Relaxed structures from a DFT study of interstitial H next to interstitial H in ZrSiO4 (I41/amd)

They can include metastable forms and reference structures, such as a clean host or a free molecule. Learned potentials proposed many of the starting structures, and made any amorphous part.

A periodic cell (H2O120Si30Zr30, charge +2), relaxed in HSE06:
182
Lattice="-9.9233 3.3078 -8.9489 3.3078 9.9233 8.9489 9.9233 -3.3078 -8.9489" pbc="T T T"
O -0.04 1.203 -16.039
Si 0.013 0.124 -14.855
O 1.212 3.289 -14.499
O 1.219 0.133 -13.801
Zr 3.321 0.019 -13.404
Si 0 3.308 -13.418
O -3.295 2.09 -13.012
O 3.325 2.098 -13.002
O -0.026 2.092 -12.344
O 0.012 4.524 -12.347
Zr 0.004 0.002 -11.899
Si -3.288 3.306 -11.938
Si 3.31 3.314 -11.932
O 2.105 -0.012 -11.509
O 4.536 -0.028 -11.513
O 2.08 6.651 -11.49
O -4.504 3.304 -10.863
O -2.08 3.314 -10.858
O 2.094 3.293 -10.859
O 4.52 3.313 -10.852
Zr -6.563 3.313 -10.472
Si 3.32 -0.023 -10.438
Zr 0.006 3.304 -10.438
Si 3.294 6.647 -10.417
O 6.68 -1.268 -9.993
O 0.008 1.209 -10.021
O 6.609 1.186 -10.031
O 0.018 5.405 -10.014
O -3.299 1.22 -9.367
O 3.321 1.195 -9.37
O -3.312 5.405 -9.367
O 3.278 5.407 -9.357
O 3.306 7.858 -9.316
Zr 3.31 3.263 -8.97
Si -0.031 6.624 -8.962
Si 6.627 -0.021 -8.949
Zr -3.281 3.313 -8.949
O -7.797 3.362 -8.555
O -5.374 3.29 -8.529
O -1.2 3.312 -8.532
O 1.228 3.298 -8.534
O 5.395 3.303 -8.531
H 1.368 8.573 -8.318
O 1.222 -0.008 -7.873
O 5.41 -0.022 -7.879
O 7.842 0.001 -7.875
O -1.217 6.593 -7.867
O 5.377 6.61 -7.878
O 1.215 6.789 -7.909
Zr 3.314 -0.021 -7.455
Si -6.58 3.336 -7.466
Si 0.014 3.306 -7.459
Si 6.613 3.299 -7.461
Zr 3.305 6.47 -7.456
Zr -3.32 6.611 -7.456
O -3.294 2.095 -7.044
O 3.316 2.062 -7.044
O -3.306 4.526 -7.041
O 3.291 4.475 -7.044
O 3.659 8.71 -6.91
H 4.633 8.574 -6.788
O 6.646 -2.093 -6.405
O 0.002 2.099 -6.38
O 6.614 2.088 -6.384
O -6.578 4.529 -6.382
O 0.035 4.537 -6.401
O 6.612 4.517 -6.388
O -0.134 8.69 -6.331
Zr 0.002 0 -5.969
Zr 6.617 0.013 -5.969
Si -3.304 3.309 -5.971
Si 3.308 3.258 -5.958
Zr -6.614 6.631 -5.965
Zr 6.627 6.581 -5.967
Zr -0.036 6.602 -5.936
O 4.528 -0.016 -5.552
O 8.714 0 -5.552
O 2.097 6.631 -5.586
O 4.516 6.564 -5.56
O 2.091 -0.007 -5.542
O -4.529 6.627 -5.549
O -2.104 6.601 -5.537
O -4.532 3.286 -4.91
O -2.095 3.322 -4.891
O 2.093 3.284 -4.892
O 4.526 3.3 -4.895
O 8.706 3.311 -4.891
O -2.105 9.942 -4.876
O 2.069 9.889 -4.934
Si 3.312 -0.006 -4.478
Zr 0.004 3.306 -4.478
Zr 6.616 3.301 -4.471
Si -3.322 6.617 -4.467
Si 3.298 6.615 -4.482
Zr -0.029 9.921 -4.438
O -0.03 1.223 -4.051
O 6.624 1.213 -4.061
O 0.003 5.402 -4.058
O 6.614 5.401 -4.065
O 6.588 7.833 -4.083
O -6.626 7.841 -4.049
O 0 7.826 -4.043
O -3.314 1.214 -3.413
O 3.326 1.212 -3.405
O -3.329 5.398 -3.398
O 3.281 5.404 -3.407
O 9.911 5.412 -3.42
O -3.312 7.83 -3.392
O 3.317 7.844 -3.426
Si -0.028 0.009 -2.985
Zr -3.296 3.32 -2.989
Zr 3.312 3.311 -2.983
Zr 9.921 3.298 -2.993
Si -0.004 6.611 -2.973
Si 6.584 6.623 -3.001
Zr -3.324 9.922 -2.972
O -1.215 3.327 -2.57
O 1.217 3.315 -2.57
O 5.404 3.317 -2.569
O 7.835 3.304 -2.564
O -1.22 9.931 -2.557
O 1.212 9.922 -2.569
O -5.413 9.946 -2.54
O 1.217 0.024 -1.928
O -1.221 6.606 -1.905
O 1.212 6.619 -1.904
O 5.386 6.614 -1.912
O 7.81 6.63 -1.934
Zr 9.855 6.614 -1.585
Si 0.001 3.339 -1.503
Si 6.617 3.311 -1.492
Zr -3.309 6.611 -1.486
Zr 3.295 6.612 -1.492
Si 0 9.929 -1.488
O 3.319 2.092 -1.079
O 3.302 4.524 -1.077
O 9.89 4.544 -1.08
O -3.314 8.712 -1.069
O 3.311 8.707 -1.077
O -3.325 11.151 -1.065
O -0.008 2.108 -0.438
O 0.005 4.534 -0.412
O 6.628 4.529 -0.419
O -0.006 8.715 -0.417
O 6.625 8.688 -0.416
Zr 0.135 0.076 -0.082
Si 3.306 3.308 -0.004
Zr -0.002 6.631 0.003
Zr 6.588 6.608 0.004
Si -3.318 9.929 -0.001
Si 3.315 9.918 0.006
O -2.097 6.607 0.416
O 2.091 6.624 0.419
O 4.52 6.612 0.422
O 8.759 6.635 0.376
O 11.232 6.254 0.637
O 2.087 3.293 1.069
O 4.519 3.318 1.072
O -2.11 9.939 1.081
O 2.098 9.921 1.074
Zr 0.002 3.354 1.496
Si 3.302 6.62 1.497
Zr 0.005 9.932 1.479
Si 9.831 6.583 1.561
O 0.005 5.413 1.915
O 6.633 5.399 1.912
O -0.008 7.842 1.911
O 6.621 7.815 1.909
O -3.475 12.021 2.525
O 3.296 5.403 2.568
O 3.309 7.832 2.574
Si -0.001 6.631 2.986
Si 6.606 6.609 2.994
O -1.223 9.943 3.388
O 1.213 9.928 3.387
O 1.211 6.625 4.065
O 5.39 6.609 4.067
Si -0.002 9.931 4.447
Zr 3.3 6.623 4.485
O 3.283 8.715 4.903
O 6.619 8.71 5.556
O 2.092 9.934 7.089

A periodic cell (H2O120Si30Zr30), relaxed in HSE06:
182
Lattice="-9.9233 3.3078 -8.9489 3.3078 9.9233 8.9489 9.9233 -3.3078 -8.9489" pbc="T T T"
O 0.007 1.218 -15.992
Si 0.012 0.002 -14.92
O 1.208 3.309 -14.499
O 1.223 -0.001 -13.842
Zr 3.312 -0.001 -13.423
Si -0.006 3.313 -13.424
O -3.252 2.142 -13.042
O 3.296 2.087 -13.006
O -0.005 2.096 -12.352
O -0.007 4.528 -12.352
Zr 0.018 0.001 -11.933
Si -3.305 3.33 -11.935
Si 3.288 3.3 -11.93
O 2.099 -0.002 -11.511
O 4.525 -0.007 -11.507
O 2.093 6.613 -11.515
O -4.519 3.32 -10.861
O -2.093 3.322 -10.858
O 2.068 3.311 -10.861
O 4.475 3.248 -10.822
Si 3.311 -0.006 -10.434
Zr -6.614 3.301 -10.445
Zr -0.008 3.309 -10.436
Si 3.31 6.616 -10.441
O 6.616 -1.226 -10.017
O 0.005 1.215 -10.016
O 6.604 1.203 -10.019
O -0.011 5.402 -10.015
O 3.296 1.204 -9.355
O -3.303 5.413 -9.366
O 3.308 5.396 -9.372
O 3.303 7.828 -9.364
O -3.21 1.25 -9.307
Si 6.612 -0.011 -8.945
Zr -3.303 3.328 -8.938
Zr 3.291 3.3 -8.945
Si -0.009 6.614 -8.938
O -7.829 3.304 -8.536
O -5.398 3.304 -8.532
O -1.215 3.316 -8.527
O 1.21 3.309 -8.524
O 5.399 3.313 -8.538
O 1.218 -0.006 -7.87
O 5.398 -0.005 -7.872
O 7.829 -0.002 -7.877
O -1.22 6.619 -7.853
O 1.209 6.614 -7.869
O 5.405 6.589 -7.886
Zr 3.308 -0.005 -7.451
Si -6.616 3.303 -7.462
Si -0.004 3.311 -7.451
Si 6.619 3.315 -7.467
Zr -3.319 6.617 -7.458
Zr 3.306 6.612 -7.461
O -3.315 2.095 -7.021
O 3.312 2.089 -7.036
O -3.287 4.524 -7.037
O 3.306 4.52 -7.041
O 3.317 8.708 -7.041
O 6.614 -2.091 -6.378
O -0.004 2.09 -6.383
O 6.615 2.101 -6.392
O -6.624 4.517 -6.39
O -0.009 4.525 -6.378
O 6.621 4.528 -6.392
O 0.003 8.713 -6.368
Zr 6.619 0.018 -5.969
Si -3.305 3.311 -5.958
Si 3.309 3.307 -5.966
Zr -6.635 6.608 -5.98
Zr -0.006 6.623 -5.951
Zr 6.617 6.617 -5.97
O 8.711 0.018 -5.558
O -4.557 6.52 -5.608
O 2.097 6.612 -5.557
O 4.525 6.617 -5.553
O 2.093 -0.003 -5.549
O 4.525 -0.005 -5.541
O -2.125 6.666 -5.486
O -4.524 3.314 -4.889
O -2.091 3.304 -4.885
O 2.093 3.303 -4.893
O 4.525 3.312 -4.894
O 8.711 3.32 -4.9
O -2.087 9.882 -4.867
O 2.105 9.935 -4.898
Si 3.305 -0.006 -4.472
Zr 0 3.301 -4.474
Zr 6.618 3.32 -4.479
Si -3.403 6.579 -4.479
Si 3.309 6.617 -4.479
Zr 0.036 9.974 -4.466
O -0.001 1.211 -4.056
O 6.61 1.242 -4.055
O 0.017 5.395 -4.068
O 6.617 5.406 -4.059
O -6.627 7.823 -4.055
O 6.619 7.833 -4.056
O 0.079 7.83 -4.043
O -3.309 1.208 -3.401
O 3.307 1.211 -3.402
O -3.319 5.369 -3.4
O 3.307 5.402 -3.405
O 9.925 5.396 -3.398
O -3.681 7.762 -3.418
O 3.311 7.832 -3.405
H -1.84 8.284 -3.335
Zr -3.306 3.29 -2.979
Zr 3.307 3.307 -2.987
Zr 9.924 3.307 -2.983
Si 0.025 6.593 -2.982
Si 6.619 6.619 -2.982
Zr -3.298 9.912 -2.982
O -1.216 3.306 -2.562
O 1.213 3.31 -2.567
O 5.399 3.32 -2.563
O 7.831 3.318 -2.568
H -1.667 8.455 -2.643
O -5.397 9.935 -2.564
O 1.249 9.936 -2.565
O -1.146 10.294 -2.546
O 1.213 0 -1.909
O -1.213 6.541 -1.923
O 1.223 6.603 -1.895
O 5.404 6.616 -1.909
O 7.834 6.616 -1.908
Si 0 3.31 -1.49
Si 6.616 3.319 -1.494
Zr -3.358 6.581 -1.5
Zr 3.315 6.616 -1.491
Zr 9.924 6.606 -1.487
Si 0.038 10.019 -1.486
O 3.299 2.091 -1.082
O 3.298 4.524 -1.081
O 9.917 4.52 -1.066
O -3.265 8.703 -1.098
O 3.32 8.707 -1.075
O -3.333 11.132 -1.075
O -0.046 8.742 -0.478
O -0.002 2.093 -0.419
O 0.004 4.522 -0.412
O 6.62 4.53 -0.416
O 6.617 8.701 -0.413
Zr 0.002 0 -0.001
Si 3.3 3.307 -0.011
Zr -0.005 6.625 -0.013
Zr 6.619 6.615 0.005
Si -3.301 9.915 -0.007
Si 3.314 9.919 0.002
O -2.097 6.617 0.402
O 2.093 6.623 0.419
O 4.526 6.615 0.42
O 8.71 6.607 0.425
O 11.14 6.613 0.425
O 2.089 3.306 1.068
O 4.518 3.311 1.051
O -2.086 9.937 1.065
O 2.099 9.901 1.077
Zr -0.003 3.314 1.488
Si 3.309 6.614 1.492
Si 9.925 6.612 1.499
Zr 0.006 9.934 1.492
O 0 5.41 1.901
O 6.603 5.395 1.92
O 0 7.838 1.889
O 6.642 7.824 1.921
O 3.314 5.396 2.564
O 3.313 7.826 2.569
O -3.308 12.011 2.561
Si 0.003 6.626 2.974
Si 6.624 6.609 2.993
Zr 3.308 9.916 2.984
O -1.215 9.918 3.4
O 1.214 9.919 3.401
O 1.217 6.622 4.049
O 5.406 6.64 4.059
Zr 3.313 6.61 4.477
Si -0.001 9.917 4.474
O 3.304 8.706 4.892
O 6.602 8.702 5.549
Si 3.306 9.919 5.967
O 2.091 9.92 7.041

A periodic cell (H2O120Si30Zr30, charge -2), relaxed in HSE06:
182
Lattice="-9.9233 3.3078 -8.9489 3.3078 9.9233 8.9489 9.9233 -3.3078 -8.9489" pbc="T T T"
O -0.043 1.225 -16.024
Si -0.014 0.039 -14.918
O 1.204 3.31 -14.502
O 1.163 0.228 -13.833
Zr 3.3 -0.157 -13.45
Si -0.003 3.314 -13.421
O -3.298 2.095 -13.008
O 3.285 2.073 -13.019
O -0.036 2.114 -12.329
O 0.02 4.529 -12.349
Zr 0.006 0.009 -11.954
Si -3.299 3.318 -11.945
Si 3.307 3.273 -11.941
O 2.103 -0.113 -11.524
O 4.551 0.103 -11.466
O 2.088 6.615 -11.519
O -4.52 3.309 -10.887
O -2.088 3.327 -10.865
O 2.093 3.293 -10.861
O 4.52 3.287 -10.858
Zr -6.607 3.305 -10.451
Si 3.314 -0.008 -10.443
Zr 0.003 3.309 -10.442
Si 3.302 6.62 -10.446
O 6.608 -1.207 -10.013
O 0.012 1.203 -10.031
O 6.639 1.235 -10.005
O 0.02 5.394 -10.014
O -3.274 1.231 -9.39
O 3.252 1.209 -9.365
O -3.322 5.387 -9.362
O 3.303 5.398 -9.383
O 3.293 7.837 -9.377
Zr -3.295 3.304 -8.959
Zr 3.304 3.294 -8.955
Si 6.615 0.013 -8.947
Zr -9.912 3.305 -8.949
Si -0.005 6.614 -8.949
O -5.377 3.376 -8.597
O -7.806 3.289 -8.523
O -1.206 3.31 -8.535
O 1.212 3.289 -8.538
O 5.395 3.329 -8.521
O 1.208 -0.022 -7.879
O 5.399 0.02 -7.874
O 7.831 0.002 -7.874
O -1.225 6.61 -7.881
O 1.203 6.625 -7.873
O 5.386 6.688 -7.874
Zr 3.299 -0.011 -7.462
Si -6.554 3.324 -7.485
Si 0.005 3.304 -7.458
Zr -3.319 6.611 -7.457
Zr 3.303 6.595 -7.481
Si 6.606 3.37 -7.431
O -3.293 2.111 -7.051
O 3.239 4.482 -7.087
O 3.318 2.073 -7.031
O -3.296 4.531 -7.041
O 3.343 8.715 -7.007
O 6.628 -2.081 -6.378
O 0.008 2.089 -6.386
O 6.625 2.109 -6.401
O -6.612 4.529 -6.415
O 0.002 4.521 -6.388
O -0.004 8.714 -6.373
O 6.575 4.555 -6.336
Zr 6.615 0.025 -5.969
Si -3.298 3.316 -5.965
Si 3.302 3.303 -5.973
Zr -0.018 6.619 -5.964
Zr -6.622 6.576 -5.945
O 4.351 6.374 -5.674
Zr 6.454 6.79 -5.653
O 2.086 -0.003 -5.552
O 4.522 -0.005 -5.547
O 8.707 0.006 -5.547
O -4.526 6.614 -5.537
O -2.102 6.62 -5.544
O 2.012 6.628 -5.515
O -2.071 3.308 -4.904
O 2.09 3.31 -4.895
O 4.512 3.323 -4.892
O 8.731 3.272 -4.893
O -4.485 3.36 -4.873
H 5.45 8.259 -4.943
O -2.094 9.927 -4.883
O 2.069 9.919 -4.905
Si 3.302 -0.001 -4.482
Zr -0.003 3.307 -4.472
Zr 6.639 3.345 -4.487
Si -3.311 6.619 -4.464
Si 3.265 6.586 -4.485
Zr -0.005 9.927 -4.469
O 0.007 1.215 -4.052
O 6.62 1.217 -4.075
O -0.022 5.4 -4.047
H 5.44 6.837 -4.018
O -6.613 7.819 -4.045
O -0.03 7.836 -4.043
O 6.91 5.288 -3.937
O 7.285 7.874 -3.877
O -3.248 1.212 -3.385
O 3.304 1.216 -3.411
O -3.283 5.415 -3.385
O 3.286 5.401 -3.376
O 9.914 5.404 -3.399
O -3.312 7.84 -3.395
O 3.304 7.834 -3.443
Zr -3.326 3.311 -2.987
Zr 3.316 3.308 -2.984
Zr 9.916 3.317 -2.984
Si -0.004 6.617 -2.975
Si 6.638 6.621 -2.996
Zr -3.311 9.927 -2.962
O -1.216 3.311 -2.567
O 1.217 3.317 -2.566
O 5.406 3.313 -2.563
O -5.408 9.933 -2.57
O -1.214 9.925 -2.553
O 1.218 9.926 -2.579
O 7.857 3.225 -2.528
O 1.22 0.003 -1.91
O -1.215 6.625 -1.894
O 1.221 6.612 -1.914
O 7.827 6.546 -1.81
O 5.448 6.628 -1.831
Si -0.001 3.313 -1.497
Si 6.622 3.292 -1.489
Zr -3.311 6.633 -1.473
Zr 3.337 6.618 -1.488
Zr 9.9 6.618 -1.489
Si 0.013 9.925 -1.491
O 3.297 2.1 -1.084
O 3.319 4.525 -1.066
O 9.924 4.519 -1.073
O -3.359 8.726 -1.072
O 3.295 8.699 -1.08
O -3.313 11.148 -1.083
O 0.007 2.095 -0.43
O -0.006 4.527 -0.421
O 6.612 4.494 -0.399
O 0.043 8.7 -0.437
O 6.649 8.714 -0.401
Si 3.306 3.306 0.002
Zr 0.001 6.63 0.001
Zr 6.635 6.603 0
Si -3.311 9.941 0.029
Si 3.296 9.913 -0.002
O 2.098 6.601 0.415
O 4.523 6.609 0.435
O 8.723 6.622 0.449
O 11.151 6.605 0.426
O -2.1 6.667 0.434
O -2.016 9.905 0.958
O 2.085 3.305 1.067
O 4.518 3.298 1.077
O 2.089 9.924 1.075
Zr -0.002 3.313 1.483
Si 3.305 6.599 1.498
Si 9.941 6.623 1.504
Zr -0.056 9.925 1.503
O 0.006 5.396 1.904
O 6.619 5.393 1.925
O 0.024 7.818 1.902
O 6.617 7.831 1.925
O -3.03 12.027 2.482
O 3.303 5.385 2.573
O 3.303 7.817 2.57
Si 0.013 6.61 2.979
Si 6.616 6.612 2.991
Zr 3.285 9.915 2.978
O -1.191 9.91 3.355
O 1.228 9.923 3.42
O 1.227 6.616 4.052
O 5.399 6.61 4.061
Zr 3.308 6.603 4.475
Si -0.02 9.932 4.468
O 3.311 8.704 4.896
O 6.61 8.708 5.54
Si 3.306 9.921 5.968
O 2.101 9.916 7.05

A periodic cell (H2O120Si30Zr30, charge +2), relaxed in DD-r2SCAN (25.7% exact exchange):
182
Lattice="-9.8774 3.2925 -8.9279 3.2925 9.8774 8.9279 9.8774 -3.2925 -8.9279" pbc="T T T"
O -0.044 1.199 -15.997
Si 0.01 0.123 -14.821
O 1.205 3.273 -14.459
O 1.212 0.131 -13.777
Zr 3.305 0.019 -13.373
Si -0.002 3.294 -13.386
O -3.281 2.08 -12.976
O 3.309 2.088 -12.966
O -0.027 2.081 -12.321
O 0.011 4.505 -12.323
Zr 0.003 0.003 -11.871
Si -3.274 3.292 -11.909
Si 3.293 3.3 -11.903
O 2.092 -0.01 -11.477
O 4.515 -0.029 -11.48
O 2.067 6.621 -11.458
O -4.485 3.29 -10.843
O -2.07 3.299 -10.837
O 2.082 3.278 -10.839
O 4.499 3.3 -10.831
Si 3.303 -0.021 -10.414
Zr -6.534 3.298 -10.446
Zr 0.004 3.289 -10.413
Si 3.277 6.617 -10.392
O 6.65 -1.262 -9.962
O 0.006 1.205 -9.991
O 6.576 1.184 -10.002
O 0.016 5.379 -9.986
O -3.286 1.217 -9.35
O 3.305 1.191 -9.353
O -3.299 5.379 -9.35
O 3.261 5.382 -9.339
O 3.284 7.824 -9.298
Si 6.595 -0.018 -8.927
Zr 3.293 3.25 -8.948
Zr -3.267 3.299 -8.928
Si -0.033 6.591 -8.939
O -7.764 3.345 -8.526
O -5.349 3.276 -8.505
O -1.197 3.298 -8.506
O 1.222 3.283 -8.508
O 5.367 3.289 -8.505
H 1.362 8.545 -8.312
O 1.216 -0.007 -7.859
O 5.382 -0.022 -7.865
O 7.805 0.005 -7.861
O -1.215 6.563 -7.853
O 5.349 6.586 -7.864
O 1.208 6.75 -7.892
Zr 3.297 -0.02 -7.438
Si -6.549 3.321 -7.447
Si 0.013 3.291 -7.441
Si 6.581 3.286 -7.443
Zr 3.285 6.442 -7.438
Zr -3.307 6.581 -7.438
O -3.28 2.086 -7.022
O 3.299 2.052 -7.022
O -3.293 4.507 -7.019
O 3.274 4.456 -7.022
O 3.632 8.669 -6.894
H 4.599 8.528 -6.778
O 6.615 -2.081 -6.395
O 0 2.088 -6.369
O 6.582 2.079 -6.373
O -6.548 4.51 -6.371
O 0.034 4.517 -6.39
O 6.58 4.499 -6.378
O -0.133 8.651 -6.324
Zr 0.001 0.001 -5.955
Zr 6.585 0.014 -5.954
Si -3.289 3.295 -5.957
Zr -6.585 6.601 -5.951
Zr 6.596 6.554 -5.952
Si 3.292 3.244 -5.944
Zr -0.037 6.572 -5.923
O 2.084 6.604 -5.566
O 2.079 -0.006 -5.523
O 4.506 -0.016 -5.533
O 8.671 0.001 -5.533
O 4.494 6.539 -5.542
O -4.511 6.599 -5.53
O -2.094 6.571 -5.518
O -4.513 3.271 -4.902
O -2.084 3.308 -4.885
O 2.081 3.269 -4.885
O 4.504 3.285 -4.889
O 8.663 3.297 -4.884
O 2.056 9.842 -4.928
O -2.095 9.897 -4.87
Si 3.295 -0.005 -4.467
Zr 0.003 3.292 -4.467
Zr 6.584 3.287 -4.46
Si -3.309 6.588 -4.456
Si 3.281 6.586 -4.471
Zr -0.03 9.876 -4.427
O 6.555 7.799 -4.066
O -0.031 1.22 -4.035
O 6.593 1.21 -4.045
O 0.003 5.377 -4.043
O 6.581 5.376 -4.05
O -6.598 7.807 -4.034
O -0.002 7.792 -4.029
O -3.298 1.211 -3.408
O 3.309 1.209 -3.402
O -3.316 5.373 -3.395
O 3.264 5.38 -3.404
O 9.864 5.386 -3.415
O -3.298 7.797 -3.389
O 3.301 7.81 -3.423
Si -0.028 0.01 -2.977
Zr -3.282 3.306 -2.982
Zr 3.295 3.296 -2.976
Zr 9.873 3.284 -2.986
Si -0.005 6.582 -2.966
Si 6.552 6.593 -2.993
Zr -3.31 9.878 -2.964
O -1.212 3.315 -2.559
O 1.211 3.301 -2.558
O 5.376 3.303 -2.557
O 7.799 3.291 -2.552
O 1.206 9.877 -2.558
O -5.389 9.902 -2.528
O -1.217 9.887 -2.546
O 1.211 0.024 -1.927
O -1.218 6.577 -1.906
O 1.206 6.591 -1.904
O 5.358 6.583 -1.912
O 7.773 6.6 -1.934
Zr 9.81 6.585 -1.578
Si 0 3.326 -1.499
Si 6.585 3.296 -1.488
Zr -3.295 6.582 -1.482
Zr 3.278 6.582 -1.487
Si -0.002 9.884 -1.484
O 3.301 2.081 -1.071
O 3.285 4.504 -1.069
O 9.846 4.525 -1.068
O -3.301 8.672 -1.06
O 3.295 8.667 -1.068
O -3.311 11.102 -1.057
O -0.011 2.1 -0.441
O 0.004 4.516 -0.416
O 6.596 4.509 -0.423
O 6.591 8.648 -0.42
O -0.008 8.675 -0.42
Zr 0.131 0.078 -0.081
Si 3.289 3.294 -0.004
Zr -0.003 6.602 0.003
Zr 6.557 6.579 0.004
Si -3.304 9.885 0.001
Si 3.298 9.873 0.006
O -2.087 6.577 0.42
O 2.078 6.595 0.424
O 4.499 6.582 0.427
O 8.714 6.606 0.38
O 11.177 6.233 0.633
O 2.075 3.277 1.061
O 4.497 3.304 1.065
O -2.101 9.894 1.074
O 2.085 9.876 1.066
Zr 0 3.34 1.492
Si 3.285 6.59 1.494
Zr 0.003 9.888 1.476
Si 9.783 6.556 1.556
O 0.004 5.389 1.916
O 6.602 5.374 1.913
O -0.01 7.809 1.912
O 6.588 7.781 1.91
O -3.451 11.966 2.517
O 3.278 5.378 2.558
O 3.292 7.798 2.563
Si -0.003 6.602 2.98
Si 6.574 6.58 2.988
O -1.219 9.898 3.387
O 1.208 9.883 3.385
O 1.204 6.597 4.05
O 5.363 6.579 4.052
Si -0.003 9.886 4.439
Zr 3.283 6.593 4.474
O 3.267 8.675 4.898
O 6.587 8.67 5.538
O 2.08 9.888 7.067

A periodic cell (H2O120Si30Zr30), relaxed in DD-r2SCAN (25.7% exact exchange):
182
Lattice="-9.8774 3.2925 -8.9279 3.2925 9.8774 8.9279 9.8774 -3.2925 -8.9279" pbc="T T T"
O 0.007 1.213 -15.948
Si 0.012 0.002 -14.884
O 1.204 3.293 -14.459
O 1.218 -0.001 -13.814
Zr 3.297 -0.001 -13.391
Si -0.006 3.297 -13.392
O -3.237 2.129 -13.006
O 3.281 2.076 -12.969
O -0.006 2.085 -12.328
O -0.007 4.508 -12.327
Zr 0.016 0 -11.904
Si -3.29 3.313 -11.907
Si 3.274 3.284 -11.901
O 2.088 -0.002 -11.478
O 4.505 -0.006 -11.475
O 2.082 6.582 -11.482
O 4.457 3.233 -10.801
O -4.5 3.303 -10.84
O -2.083 3.306 -10.837
O 2.058 3.296 -10.84
Si 3.295 -0.005 -10.409
Zr -6.584 3.286 -10.42
Zr -0.008 3.293 -10.411
Si 3.294 6.585 -10.416
O 6.585 -1.222 -9.988
O 0.004 1.21 -9.987
O 6.574 1.198 -9.989
O -0.011 5.375 -9.986
O 3.293 5.37 -9.355
O -3.194 1.244 -9.289
O 3.281 1.199 -9.337
O -3.288 5.387 -9.349
O 3.288 7.792 -9.346
Si 6.581 -0.012 -8.924
Zr -3.288 3.312 -8.917
Zr 3.277 3.284 -8.924
Si -0.009 6.583 -8.916
O -7.794 3.289 -8.51
O -5.372 3.289 -8.506
O -1.211 3.3 -8.502
O 1.206 3.293 -8.499
O 5.374 3.298 -8.512
O 1.213 -0.006 -7.857
O 5.372 -0.005 -7.859
O 7.794 -0.003 -7.863
O 1.205 6.583 -7.855
O 5.379 6.556 -7.872
O -1.216 6.589 -7.839
Zr 3.292 -0.005 -7.433
Si -6.585 3.287 -7.443
Si -0.004 3.295 -7.434
Si 6.589 3.299 -7.449
Zr -3.303 6.586 -7.44
Zr 3.291 6.581 -7.443
O -3.299 2.084 -6.998
O 3.297 2.078 -7.014
O -3.27 4.504 -7.014
O 3.292 4.5 -7.019
O 3.301 8.666 -7.018
O 6.583 -2.081 -6.368
O -0.004 2.079 -6.374
O 6.585 2.09 -6.382
O -6.593 4.497 -6.379
O -0.009 4.504 -6.368
O 6.592 4.508 -6.381
O 0.003 8.671 -6.357
Zr 6.588 0.016 -5.955
Si 3.295 3.291 -5.952
Zr -6.604 6.578 -5.965
Zr 6.587 6.586 -5.956
Si -3.289 3.296 -5.943
Zr -0.006 6.592 -5.936
O -4.535 6.489 -5.59
O 2.082 -0.003 -5.53
O 4.505 -0.005 -5.522
O 8.669 0.018 -5.539
O -2.112 6.64 -5.464
O 2.087 6.58 -5.54
O 4.506 6.586 -5.534
O -4.503 3.299 -4.882
O -2.08 3.289 -4.877
O 2.083 3.287 -4.887
O 4.505 3.297 -4.887
O 8.67 3.304 -4.893
O -2.077 9.833 -4.86
O 2.093 9.888 -4.891
Si 3.29 -0.006 -4.461
Zr 0.001 3.284 -4.464
Zr 6.588 3.304 -4.468
Si -3.388 6.552 -4.467
Si 3.294 6.586 -4.468
Zr 0.035 9.926 -4.455
O 0.02 5.366 -4.054
O -0.001 1.206 -4.041
O 6.579 1.236 -4.039
O 6.586 5.38 -4.044
O -6.594 7.787 -4.04
O 0.087 7.792 -4.026
O 6.589 7.798 -4.041
O -3.294 1.204 -3.398
O 3.292 1.206 -3.399
O -3.304 5.347 -3.396
O 3.292 5.375 -3.402
O 9.879 5.37 -3.395
O -3.665 7.733 -3.417
O 3.296 7.796 -3.401
H -1.822 8.239 -3.322
Zr -3.291 3.276 -2.971
Zr 3.292 3.292 -2.979
Zr 9.878 3.291 -2.976
Si 0.029 6.559 -2.975
Si 6.589 6.588 -2.975
Zr -3.284 9.868 -2.974
O 1.209 3.294 -2.555
O 5.373 3.304 -2.551
O 7.796 3.303 -2.556
H -1.654 8.405 -2.639
O -5.371 9.89 -2.552
O 1.24 9.89 -2.553
O -1.211 3.291 -2.55
O -1.147 10.247 -2.532
O 1.208 -0.001 -1.909
O -1.206 6.503 -1.924
O 1.22 6.569 -1.894
O 5.379 6.585 -1.909
O 7.799 6.585 -1.908
Si 0.001 3.294 -1.485
Si 6.586 3.303 -1.49
Zr -3.34 6.552 -1.497
Zr 3.301 6.585 -1.487
Zr 9.878 6.576 -1.482
Si 0.035 9.973 -1.483
O 3.284 2.079 -1.073
O 3.284 4.503 -1.073
O 9.871 4.5 -1.057
O -3.247 8.662 -1.091
O 3.304 8.665 -1.068
O -3.321 11.082 -1.065
O -0.051 8.699 -0.484
O -0.002 2.081 -0.422
O 0.006 4.501 -0.415
O 6.589 4.51 -0.42
O 6.587 8.66 -0.417
Zr 0.002 0 0
Si 3.285 3.291 -0.01
Zr -0.005 6.594 -0.013
Zr 6.588 6.584 0.006
Si -3.286 9.869 -0.007
Si 3.298 9.872 0.002
O -2.086 6.586 0.407
O 2.083 6.592 0.424
O 4.506 6.585 0.425
O 8.669 6.576 0.43
O 11.09 6.582 0.43
O 4.499 3.295 1.044
O 2.079 3.29 1.062
O -2.075 9.892 1.057
O 2.088 9.853 1.069
Zr -0.003 3.299 1.486
Si 3.294 6.583 1.489
Si 9.879 6.581 1.496
Zr 0.005 9.888 1.489
O 0 5.384 1.902
O 6.571 5.369 1.921
O -0.001 7.802 1.89
O 6.613 7.789 1.922
O 3.299 5.37 2.554
O 3.298 7.79 2.558
O -3.293 11.955 2.551
Si 0.003 6.595 2.967
Si 6.593 6.578 2.987
Zr 3.293 9.87 2.978
O -1.211 9.871 3.398
O 1.21 9.873 3.398
O 1.213 6.592 4.035
O 5.38 6.612 4.044
Zr 3.298 6.579 4.466
Si -0.001 9.871 4.464
O 3.288 8.664 4.887
O 6.57 8.66 5.531
Si 3.291 9.873 5.953
O 2.08 9.873 7.02
